Relaxed point defects in CdSe (P63mc)

Each is one defect in a periodic cell, named by the atoms that it adds and removes. Nearby atoms may have rearranged, and its site needn't be the most stable one. Unless it was free, the lattice is the bulk crystal's, which may come from another functional.

One Se vacancy (Cd24Se23, charge +2), relaxed in r2SCAN+rVV10:
47
Lattice="8.6372 0 -7.037 -4.3186 7.48 -7.037 4.3186 7.48 7.037" pbc="T T T"
Cd 4.331 4.96 -10.482
Cd 1.639 8.433 -10.368
Se 4.292 4.995 -7.873
Se 2.144 8.698 -7.869
Se 6.486 8.727 -7.88
Cd 4.309 9.974 -7.106
Cd 2.13 6.196 -6.981
Cd 6.439 6.22 -7.038
Cd 8.654 9.964 -6.981
Cd 6.492 13.692 -7.038
Se 4.32 9.987 -4.476
Se 4.308 2.56 -4.445
Se -2.19 6.193 -4.438
Se 2.159 6.261 -4.358
Se 6.414 6.258 -4.408
Se 0.051 10.042 -4.406
Se 8.617 9.971 -4.36
Se 6.514 13.663 -4.407
Cd 0.006 5.001 -3.554
Cd 4.292 5.012 -3.452
Cd 2.211 8.762 -3.525
Cd 6.428 8.764 -3.523
Cd 4.332 12.423 -3.524
Cd 0.047 12.498 -3.437
Cd 8.642 5.592 -3.344
Cd -1.624 8.435 -3.339
Se 2.219 1.21 -0.892
Se -0.012 5.046 -0.879
Se 2.148 8.748 -0.886
Se 6.44 8.714 -0.885
Se 10.723 8.685 -0.901
Se 4.329 12.445 -0.886
Se 4.33 4.99 -0.844
Se 8.618 5.003 -0.844
Se -0.01 12.442 -0.831
Cd -0.01 2.479 -0.712
Cd 2.181 6.262 -0.059
Cd 8.58 9.975 -0.056
Cd 4.319 2.521 0.001
Cd 6.455 6.258 0.045
Cd 4.303 9.967 0.015
Cd 2.169 13.667 -0.049
Se 2.23 6.213 2.59
Se 6.507 6.228 2.67
Se 4.32 9.974 2.676
Cd 2.142 8.712 3.459
Cd 6.501 8.725 3.469

One Se vacancy (Cd24Se23, charge -2), relaxed in r2SCAN+rVV10:
47
Lattice="8.6372 0 -7.037 -4.3186 7.48 -7.037 4.3186 7.48 7.037" pbc="T T T"
Cd 6.008 8.833 -11.144
Se 6.413 8.744 -8.244
Se 4.315 4.972 -7.964
Se 2.248 8.732 -7.994
Cd 6.504 6.294 -7.171
Cd 8.522 9.928 -7.134
Cd 0.085 9.96 -7.091
Cd 4.392 2.486 -7.021
Cd -2.1 6.205 -7.014
Cd 2.181 6.265 -7.046
Cd 4.38 9.969 -7.014
Cd 8.823 2.165 -6.343
Se 6.432 6.348 -4.496
Se 4.413 2.513 -4.382
Se -2.084 6.161 -4.353
Se 2.053 6.24 -4.371
Se -0.103 9.954 -4.423
Se 8.648 9.974 -4.443
Se 4.283 10.08 -4.355
Se 6.561 14.086 -4.295
Cd 2.252 1.235 -3.555
Cd 7.057 2.009 -3.614
Cd 4.299 5.049 -3.611
Cd 8.586 12.52 -3.612
Cd 4.442 12.641 -3.58
Cd 8.241 4.519 -3.517
Cd 10.767 8.606 -3.474
Cd 2.088 8.769 -3.521
Cd 6.456 8.787 -3.524
Cd -0.007 4.837 -3.338
Se 2.23 1.211 -0.921
Se 4.287 5.013 -0.914
Se 6.517 8.713 -0.864
Se 4.363 12.427 -0.909
Se 8.696 5.017 -0.833
Se 2.122 8.665 -0.849
Se 10.956 8.807 -0.808
Se -0.005 12.481 -0.85
Se -0.028 4.72 -0.675
Cd 6.488 6.185 0
Cd 4.315 9.934 -0.007
Cd 2.072 6.148 0.09
Cd 10.804 6.313 0.099
Se 4.317 9.864 2.648
Se 6.433 6.196 2.656
Se 1.907 6.071 2.751
Cd 4.205 4.975 3.51

One Se vacancy (Cd24Se23, charge -1, atomic moments summing to 0.5 μB), relaxed in r2SCAN+rVV10:
47
Lattice="8.6372 0 -7.037 -4.3186 7.48 -7.037 4.3186 7.48 7.037" pbc="T T T"
Cd 6.022 8.872 -10.966
Se 6.406 8.746 -8.182
Se 2.244 8.76 -8.072
Se 4.309 4.96 -7.953
Cd 6.486 6.272 -7.156
Cd 2.179 6.287 -7.089
Cd 8.543 9.936 -7.118
Cd 4.37 2.484 -6.978
Cd -2.126 6.213 -7.003
Cd 4.347 9.958 -6.985
Cd 8.738 2.309 -6.373
Se 6.462 6.263 -4.477
Se 2.069 6.24 -4.408
Se 8.639 9.949 -4.433
Se -0.136 9.958 -4.439
Se 6.547 14.008 -4.352
Se 4.472 2.475 -4.33
Se -2.132 6.226 -4.343
Se 4.278 10.043 -4.342
Cd 7.098 1.802 -3.719
Cd 8.4 4.571 -3.593
Cd 4.286 5.023 -3.599
Cd 8.584 12.484 -3.598
Cd 4.417 12.606 -3.563
Cd 2.241 1.259 -3.473
Cd 10.781 8.646 -3.458
Cd 6.459 8.731 -3.52
Cd 2.059 8.752 -3.523
Cd -0.019 4.888 -3.382
Se 4.294 5.016 -0.913
Se 8.665 4.968 -0.904
Se 2.126 8.683 -0.859
Se 6.513 8.723 -0.861
Se 0 12.472 -0.868
Se 4.343 12.454 -0.897
Se 2.156 1.259 -0.813
Se 10.929 8.795 -0.781
Se -0.019 4.762 -0.699
Cd 4.402 2.489 -0.072
Cd 6.493 6.2 -0.016
Cd 10.788 6.267 0.035
Cd 4.316 9.95 -0.006
Cd 2.098 6.175 0.066
Se 6.459 6.237 2.649
Se 1.976 6.1 2.729
Se 4.332 9.894 2.658
Cd 4.263 4.978 3.497

One interstitial Se atom (Cd24Se25, charge -2), loosely relaxed in r2SCAN+rVV10:
49
Lattice="8.6372 0 -7.037 -4.3186 7.48 -7.037 4.3186 7.48 7.037" pbc="T T T"
Se 4.291 7.458 -12.453
Cd 4.298 5.233 -10.705
Cd 2.372 8.621 -10.709
Cd 6.304 8.606 -10.689
Se 4.306 5.04 -7.992
Se 2.221 8.71 -7.997
Se 6.443 8.683 -7.975
Cd 4.299 2.561 -7.099
Cd 2.103 6.21 -7.127
Cd 6.515 6.194 -7.097
Cd 8.589 9.93 -7.087
Cd 0.077 9.95 -7.102
Cd 4.332 10.014 -7.096
Cd 8.667 2.346 -6.785
Cd -2.296 6.275 -6.772
Cd 6.559 13.789 -6.751
Se 2.325 6.153 -4.453
Se -0.084 9.884 -4.45
Se 4.459 2.46 -4.446
Se 6.516 6.389 -4.426
Se 4.182 9.893 -4.427
Se 8.611 10.119 -4.437
Se 8.683 2.978 -4.113
Se -1.731 5.999 -4.102
Se 6.018 13.476 -4.075
Cd 4.494 4.949 -3.552
Cd 2.052 8.611 -3.551
Cd 6.449 8.878 -3.551
Cd 2.337 1.168 -3.525
Cd 10.793 8.945 -3.511
Cd -0.162 12.355 -3.518
Cd 0.38 4.791 -3.317
Cd 8.706 5.407 -3.327
Cd 3.908 12.262 -3.303
Se 2.251 1.249 -0.92
Se 4.364 4.993 -0.899
Se 2.137 8.678 -0.896
Se 6.444 8.756 -0.892
Se 10.74 8.788 -0.918
Se -0.044 12.389 -0.922
Se 0.072 4.85 -0.704
Se 8.71 5.105 -0.712
Se 4.154 12.452 -0.691
Cd 2.186 6.201 0.034
Cd 6.49 6.263 0.033
Cd 4.276 9.944 0.043
Se 2.225 6.446 2.648
Se 6.289 6.181 2.652
Se 4.466 9.875 2.664

One interstitial Se atom (Cd24Se25, charge -1, atomic moments summing to 0.7 μB), loosely relaxed in r2SCAN+rVV10:
49
Lattice="8.6372 0 -7.037 -4.3186 7.48 -7.037 4.3186 7.48 7.037" pbc="T T T"
Se 4.415 7.522 -12.403
Cd 4.275 5.159 -10.635
Cd 2.309 8.635 -10.64
Cd 6.367 8.677 -10.639
Se 4.301 5.028 -7.953
Se 2.214 8.718 -7.96
Se 6.453 8.706 -7.959
Cd 4.308 2.544 -7.081
Cd 2.113 6.223 -7.094
Cd 6.493 6.216 -7.085
Cd 8.607 9.928 -7.053
Cd 0.073 9.975 -7.08
Cd 4.333 10.017 -7.077
Cd 8.697 2.402 -6.899
Cd -2.23 6.269 -6.868
Cd 6.595 13.793 -6.768
Se 4.444 2.479 -4.436
Se 2.249 6.166 -4.429
Se 6.457 6.395 -4.426
Se -0.059 9.921 -4.431
Se 4.202 9.894 -4.417
Se 8.63 10.079 -4.405
Se 8.626 2.911 -4.194
Se -1.833 6.02 -4.159
Se 6.082 13.508 -4.12
Cd 2.334 1.177 -3.544
Cd 4.43 4.964 -3.545
Cd 2.066 8.633 -3.524
Cd 10.791 8.845 -3.499
Cd 6.455 8.873 -3.516
Cd -0.132 12.395 -3.493
Cd 0.302 4.753 -3.386
Cd 8.608 5.362 -3.354
Cd 3.953 12.28 -3.35
Se 2.266 1.258 -0.936
Se 4.358 5 -0.896
Se 2.138 8.681 -0.879
Se 6.462 8.744 -0.873
Se 10.771 8.768 -0.883
Se -0.018 12.403 -0.882
Se 0.042 4.904 -0.773
Se 8.733 5.087 -0.745
Se 4.205 12.44 -0.733
Cd 2.183 6.199 0.022
Cd 6.507 6.24 0.013
Cd 4.285 9.936 0.034
Se 6.316 6.189 2.641
Se 2.168 6.356 2.652
Se 4.433 9.834 2.658

One interstitial Cd atom (Cd25Se24, charge +2), relaxed in r2SCAN+rVV10:
49
Lattice="8.6372 0 -7.037 -4.3186 7.48 -7.037 4.3186 7.48 7.037" pbc="T T T"
Cd 4.357 7.513 -12.89
Se 4.371 4.939 -7.869
Se 2.108 8.719 -7.873
Se 6.503 8.784 -7.89
Cd 4.342 2.448 -6.977
Cd 2.25 6.242 -7.022
Cd 6.443 6.305 -7.023
Cd 4.296 9.909 -7.035
Cd -0.044 9.974 -6.988
Se 6.601 13.77 -4.457
Se 8.653 2.445 -4.443
Se 6.475 6.23 -4.4
Se -2.195 6.286 -4.449
Se 2.204 6.301 -4.4
Se 8.688 9.937 -4.372
Se 0.072 10.026 -4.359
Se 4.401 9.981 -4.412
Se 4.285 2.519 -4.345
Cd 0.096 5.011 -3.59
Cd 8.658 5.061 -3.581
Cd 4.327 12.455 -3.597
Cd 2.141 1.277 -3.46
Cd 4.323 5.013 -3.49
Cd 6.526 8.712 -3.497
Cd -2.04 8.799 -3.458
Cd 2.237 8.781 -3.5
Cd 0.067 12.509 -3.49
Cd 6.404 1.308 -3.436
Cd 8.675 12.363 -3.432
Se 8.492 4.89 -0.952
Se 0.004 5.206 -0.958
Se 4.517 12.382 -0.965
Se 4.282 4.963 -0.858
Se 6.532 8.7 -0.865
Se 2.184 8.789 -0.867
Se 2.076 1.209 -0.779
Se 10.871 8.689 -0.793
Se 0.028 12.54 -0.813
Cd -0.016 2.799 -0.124
Cd 10.595 6.087 -0.137
Cd 2.419 13.564 -0.128
Cd 6.413 6.23 0.012
Cd 2.21 6.314 0.016
Cd 4.378 9.915 0.021
Cd 0.032 10.004 0.031
Se 2.213 6.234 2.662
Se 6.529 6.287 2.658
Se 4.317 9.999 2.666
Cd 2.199 8.713 3.567

Cd in place of one Se atom (Cd25Se23, charge +4), relaxed in r2SCAN+rVV10:
48
Lattice="8.6372 0 -7.037 -4.3186 7.48 -7.037 4.3186 7.48 7.037" pbc="T T T"
Cd 1.589 8.384 -10.527
Cd 4.305 9.957 -9.234
Se 2.268 8.771 -7.959
Se 6.361 8.782 -7.976
Se 4.289 4.967 -7.928
Cd 6.435 6.167 -7.133
Cd 2.185 6.189 -7.018
Cd 8.613 10.014 -7.023
Cd 4.328 9.949 -6.397
Se 6.383 6.313 -4.495
Se 0.112 10.051 -4.49
Se 6.507 13.618 -4.499
Se 4.309 2.608 -4.446
Se -2.219 6.173 -4.443
Se 2.161 6.3 -4.415
Se 8.596 9.952 -4.418
Se 4.324 10.002 -3.929
Cd 0.021 5.008 -3.622
Cd 4.282 5.064 -3.493
Cd 8.623 5.687 -3.483
Cd -1.551 8.418 -3.499
Cd 8.627 12.401 -3.488
Cd 0.095 12.492 -3.473
Cd 2.101 8.692 -3.387
Cd 6.556 8.711 -3.385
Cd 4.331 12.585 -3.405
Se 2.231 1.207 -0.954
Se 10.713 8.672 -0.971
Se 8.616 4.844 -0.937
Se -0.012 5.045 -0.946
Se 4.308 5.003 -0.897
Se 0.011 12.451 -0.881
Cd -0.014 2.469 -0.802
Se 2.094 8.727 -0.788
Se 6.478 8.675 -0.788
Se 4.339 12.487 -0.803
Cd 4.292 2.547 -0.088
Cd 10.837 6.216 -0.103
Cd 2.152 6.222 -0.045
Cd 6.426 6.197 0.011
Cd 4.299 9.96 -0.007
Cd 8.625 9.965 -0.049
Cd 2.154 13.704 -0.046
Se 2.268 6.196 2.593
Se 6.532 6.227 2.616
Se 4.324 9.982 2.65
Cd 2.147 8.723 3.386
Cd 6.499 8.729 3.406

Cd in place of one Se atom (Cd25Se23, charge -2), relaxed in r2SCAN+rVV10:
48
Lattice="8.6372 0 -7.037 -4.3186 7.48 -7.037 4.3186 7.48 7.037" pbc="T T T"
Cd 4.683 8.85 -11.939
Cd 4.336 5.185 -10.577
Cd 6.575 9.587 -10.127
Se 2.178 8.752 -7.975
Se 4.309 5.039 -7.914
Se 6.5 8.653 -7.614
Cd 8.435 2.34 -7.323
Cd -2.189 6.299 -6.979
Cd 2.142 6.297 -7.036
Cd 0.023 9.955 -7.046
Cd 8.637 10.043 -6.965
Cd 6.507 6.109 -6.853
Cd 4.274 9.972 -6.901
Cd 6.461 13.716 -6.885
Se 4.138 2.628 -4.547
Se 2.119 6.279 -4.378
Se 0.237 10.045 -4.403
Se -2.164 6.529 -4.336
Se 4.404 10.023 -4.261
Se 8.65 10.123 -4.335
Se 6.497 14.046 -4.267
Se 6.707 6.063 -4.241
Cd 6.561 2.066 -3.624
Cd -0.118 5.02 -3.593
Cd 4.353 5.096 -3.593
Cd 6.566 8.611 -3.64
Cd 4.432 12.577 -3.501
Cd 8.682 3.946 -3.365
Cd 2.265 8.739 -3.415
Se 10.58 8.591 -1.101
Se 2.205 1.263 -1.006
Se -0.044 4.895 -0.933
Se 4.294 4.979 -0.916
Se 6.4 8.679 -0.946
Se -0.017 12.516 -0.884
Se 8.665 4.96 -0.796
Se 2.109 8.658 -0.776
Se 4.287 12.483 -0.834
Cd 8.551 9.98 -0.145
Cd 6.482 6.19 -0.028
Cd 4.298 9.961 -0.017
Cd 2.114 6.108 0.059
Se 6.504 6.225 2.625
Se 4.235 9.954 2.632
Se 1.934 5.995 2.673
Cd 2.061 8.551 3.297
Cd 6.461 8.725 3.412
Cd 4.276 5.069 3.458

Cd in place of one Se atom (Cd25Se23, charge -4), relaxed in r2SCAN+rVV10:
48
Lattice="8.6372 0 -7.037 -4.3186 7.48 -7.037 4.3186 7.48 7.037" pbc="T T T"
Cd 4.365 5.172 -10.506
Cd 4.242 9.798 -10.405
Se 1.9 8.624 -7.957
Se 4.295 4.984 -7.855
Se 6.668 8.594 -7.598
Cd 4.259 9.849 -7.386
Cd 2.093 6.226 -6.987
Cd -2.216 6.315 -6.983
Cd -0.194 9.845 -6.976
Cd 6.562 6.07 -6.922
Cd 8.368 2.682 -6.113
Se 4.383 9.979 -4.64
Se 3.992 2.486 -4.431
Se 0.242 10.059 -4.361
Se 6.392 13.539 -4.45
Se 6.636 6.149 -4.286
Se 2.277 6.196 -4.339
Se -2.132 6.448 -4.338
Se 8.681 10.113 -4.299
Cd 9.095 4.815 -4.221
Cd 6.267 1.206 -3.908
Cd 6.495 8.708 -3.679
Cd 2.358 8.715 -3.584
Cd 4.464 4.899 -3.47
Cd -0.02 5.117 -3.537
Cd 4.264 12.36 -3.485
Cd 10.803 8.905 -3.318
Cd -1.908 8.989 -3.277
Cd 1.967 1.263 -3.236
Se 8.581 4.919 -1.206
Se 6.405 8.669 -0.989
Se 0.024 4.864 -0.927
Se 2.197 8.723 -0.931
Se -0.034 12.484 -0.855
Se 4.336 4.909 -0.819
Se 4.228 12.432 -0.833
Se 10.822 8.743 -0.716
Se 1.781 1.361 -0.611
Cd 10.602 6.146 -0.078
Cd 2.139 6.202 -0.086
Cd 6.581 6.157 -0.019
Cd 4.336 9.926 0.049
Cd 8.545 9.901 -0.05
Cd 0.116 10.015 0.096
Se 2.437 6.546 2.549
Se 6.561 6.335 2.656
Se 4.286 10.079 2.666
Cd 4.41 5.071 3.526

Cd in place of one Se atom (Cd25Se23, charge +3, atomic moments summing to 0.5 μB), relaxed in r2SCAN+rVV10:
48
Lattice="8.6372 0 -7.037 -4.3186 7.48 -7.037 4.3186 7.48 7.037" pbc="T T T"
Cd 1.829 8.53 -10.543
Cd 4.31 9.966 -9.558
Se 4.289 4.978 -7.919
Se 2.261 8.769 -7.91
Se 6.363 8.782 -7.923
Cd 6.429 6.202 -7.105
Cd 2.174 6.214 -7.013
Cd 8.605 9.992 -7.02
Cd 4.312 9.963 -6.565
Se 6.421 6.283 -4.463
Se 0.063 10.029 -4.457
Se 6.506 13.666 -4.461
Se 4.325 2.574 -4.431
Se -2.205 6.193 -4.427
Se 2.164 6.281 -4.398
Se 8.604 9.963 -4.404
Se 4.319 10.004 -4.06
Cd 0.017 5.009 -3.589
Cd 4.299 5.042 -3.502
Cd 8.627 5.434 -3.492
Cd -1.762 8.526 -3.496
Cd 8.628 12.424 -3.491
Cd 0.067 12.483 -3.477
Cd 2.114 8.705 -3.418
Cd 6.531 8.716 -3.418
Cd 4.332 12.567 -3.425
Se 2.23 1.21 -0.923
Se 8.623 4.86 -0.883
Se -0.015 5.046 -0.913
Se 4.317 4.994 -0.892
Se 10.72 8.675 -0.939
Se 0.001 12.447 -0.873
Se 2.107 8.732 -0.805
Se 6.472 8.686 -0.806
Se 4.336 12.48 -0.812
Cd -0.01 2.473 -0.738
Cd 4.322 2.531 -0.061
Cd 10.819 6.205 -0.066
Cd 2.168 6.228 -0.039
Cd 6.447 6.201 0.009
Cd 4.302 9.962 0.003
Cd 8.616 9.976 -0.036
Cd 2.149 13.691 -0.032
Se 2.236 6.194 2.603
Se 6.513 6.221 2.626
Se 4.325 9.972 2.669
Cd 2.135 8.712 3.42
Cd 6.511 8.717 3.437

Cd in place of one Se atom (Cd25Se23, charge -1, atomic moments summing to 0.5 μB), relaxed in r2SCAN+rVV10:
48
Lattice="8.6372 0 -7.037 -4.3186 7.48 -7.037 4.3186 7.48 7.037" pbc="T T T"
Cd 4.373 8.3 -12.199
Cd 4.329 5.08 -10.577
Cd 6.248 9.373 -10.372
Se 4.319 5.02 -7.916
Se 2.207 8.786 -7.886
Se 6.44 8.721 -7.783
Cd -2.142 6.273 -6.97
Cd 2.173 6.287 -7.04
Cd 8.598 10.03 -7.035
Cd 6.471 6.211 -6.927
Cd 4.311 10.033 -6.861
Cd 6.468 13.746 -6.891
Se 4.339 2.568 -4.454
Se 2.121 6.29 -4.383
Se 0.012 10.018 -4.368
Se 8.605 10.055 -4.393
Se 6.647 6.136 -4.305
Se -2.139 6.434 -4.306
Se 4.339 10.027 -4.231
Se 6.513 14.015 -4.24
Cd -0.05 4.965 -3.569
Cd 4.333 5.08 -3.6
Cd 8.638 4.246 -3.462
Cd 6.51 8.651 -3.546
Cd 4.397 12.573 -3.475
Cd 6.779 2.139 -3.416
Cd 2.14 8.767 -3.439
Se 10.665 8.655 -1.066
Se 2.27 1.251 -0.993
Se -0.032 4.959 -0.898
Se 4.316 5.013 -0.919
Se 6.458 8.716 -0.876
Se -0.002 12.537 -0.853
Se 8.688 5 -0.803
Se 2.116 8.694 -0.79
Se 4.321 12.48 -0.818
Cd -0.06 2.412 -0.343
Cd 8.627 9.989 -0.056
Cd 4.358 2.534 0.016
Cd 2.145 6.161 0.046
Cd 6.498 6.211 -0.015
Cd 4.311 9.96 0.007
Se 6.49 6.215 2.638
Se 1.97 6.016 2.67
Se 4.279 9.907 2.659
Cd 2.047 8.575 3.336
Cd 6.548 8.732 3.408
Cd 4.284 5.049 3.51

Cd in place of one Se atom (Cd25Se23, charge -3, atomic moments summing to 0.5 μB), relaxed in r2SCAN+rVV10:
48
Lattice="8.6372 0 -7.037 -4.3186 7.48 -7.037 4.3186 7.48 7.037" pbc="T T T"
Cd 4.351 9.657 -10.579
Cd 4.376 5.154 -10.505
Se 1.989 8.693 -8.063
Se 4.301 4.991 -7.855
Se 6.658 8.651 -7.509
Cd 4.28 9.912 -7.332
Cd 2.13 6.298 -7.032
Cd -2.201 6.375 -6.981
Cd -0.134 9.856 -7.037
Cd 6.527 6.105 -6.9
Cd 8.228 2.781 -6.202
Se 4.347 9.973 -4.593
Se 6.387 13.457 -4.473
Se 4.044 2.467 -4.397
Se 2.257 6.207 -4.378
Se 0.184 10.012 -4.39
Se 6.604 6.165 -4.269
Se -2.097 6.376 -4.329
Se 8.673 10.09 -4.268
Cd 9.027 4.79 -4.137
Cd 6.315 1.124 -4.012
Cd 2.306 8.712 -3.566
Cd 6.469 8.718 -3.647
Cd 4.426 4.918 -3.48
Cd 0.021 5.048 -3.54
Cd 4.237 12.362 -3.464
Cd 10.792 8.856 -3.334
Cd 1.989 1.262 -3.236
Cd -1.837 8.85 -3.148
Se 8.584 4.94 -1.189
Se 6.394 8.686 -0.961
Se 0.009 4.936 -0.916
Se 2.181 8.747 -0.914
Se 0.008 12.505 -0.875
Se 4.326 4.933 -0.826
Se 4.25 12.488 -0.816
Se 10.783 8.727 -0.732
Se 1.801 1.416 -0.609
Cd 10.647 6.127 -0.094
Cd 2.147 6.23 -0.058
Cd 6.562 6.171 -0.023
Cd 8.529 9.917 -0.022
Cd 4.321 9.969 0.041
Cd 0.137 10.067 0.136
Se 2.397 6.485 2.575
Se 6.541 6.327 2.654
Se 4.283 10.029 2.666
Cd 4.4 5.022 3.498

One Cd vacancy (Cd47Se48, charge -2), relaxed in r2SCAN+rVV10:
95
Lattice="0 0 14.0741 12.9558 7.48 0 0 14.9601 0" pbc="T T T"
Se 0.006 2.496 2.351
Se 2.134 6.225 2.624
Se 6.469 6.227 2.642
Se 10.793 6.268 2.623
Se 0.001 9.986 2.643
Se 8.662 9.952 2.623
Se 2.166 13.745 2.626
Se 6.491 13.706 2.644
Se 10.831 13.7 2.624
Se 4.296 17.432 2.624
Se 8.639 17.453 2.648
Se 4.321 9.974 2.651
Cd 2.022 1.326 3.469
Cd 0.008 4.828 3.467
Cd 4.289 4.966 3.475
Cd 8.66 5.006 3.492
Cd 2.154 8.703 3.497
Cd 6.505 8.733 3.497
Cd 10.936 8.812 3.461
Cd 8.673 12.448 3.475
Cd 4.3 12.486 3.497
Cd 6.453 16.214 3.493
Cd 10.804 16.177 3.492
Cd 12.954 19.986 3.476
Se 2.151 1.252 6.137
Se 0.001 4.976 6.136
Se 4.313 4.983 6.146
Se 10.809 8.733 6.131
Se 0.001 12.474 6.147
Se 8.644 12.462 6.146
Se 8.644 4.991 6.158
Se 2.16 8.72 6.161
Se 6.485 8.73 6.162
Se 4.313 12.471 6.162
Se 6.473 16.208 6.16
Se 10.799 16.2 6.158
Cd 6.473 6.229 7.033
Cd 10.804 6.257 7.048
Cd 0.001 9.981 7.034
Cd 4.32 9.974 7.04
Cd 6.486 13.709 7.035
Cd 10.813 13.697 7.048
Cd 8.639 17.453 7.034
Cd 0.001 2.493 7.074
Cd 4.299 2.488 7.05
Cd 2.145 6.217 7.051
Cd 8.664 9.967 7.05
Cd 2.154 13.736 7.053
Se 0.002 2.493 9.689
Se 2.133 6.219 9.696
Se 6.466 6.227 9.686
Se 10.797 6.26 9.694
Se 0.001 9.986 9.686
Se 4.32 9.974 9.692
Se 8.667 9.955 9.696
Se 2.161 13.745 9.698
Se 6.49 13.704 9.687
Se 10.819 13.7 9.694
Se 4.298 17.439 9.696
Se 8.638 17.453 9.686
Cd 4.298 4.977 10.588
Cd 8.645 4.997 10.571
Cd 2.155 8.713 10.573
Cd 6.494 8.729 10.572
Cd 0.002 12.489 10.588
Cd 4.308 12.478 10.575
Cd 8.656 12.45 10.589
Cd 6.468 16.206 10.572
Cd 10.802 16.195 10.571
Cd 2.137 1.266 10.726
Cd 10.829 8.737 10.726
Cd 12.95 12.437 10.722
Se 4.291 4.969 13.225
Se 8.655 4.999 13.216
Se 2.154 8.698 13.218
Se 6.497 8.734 13.217
Se 4.291 12.481 13.219
Se 8.654 12.45 13.225
Se 6.451 16.215 13.217
Se 10.796 16.175 13.216
Se 12.952 19.968 13.225
Se 1.905 1.389 13.301
Se 11.044 8.869 13.302
Se 12.952 12.175 13.298
Cd 4.17 2.408 14.015
Cd 2.013 6.145 14.015
Cd 10.796 6.396 14.013
Cd 8.777 9.888 14.013
Cd 10.935 13.623 14.014
Cd 2.151 13.878 14.017
Cd 6.453 6.218 14.054
Cd 4.315 9.972 14.066
Cd 6.493 13.7 14.056
Cd 8.635 17.45 14.063
Cd 12.952 17.472 14.055
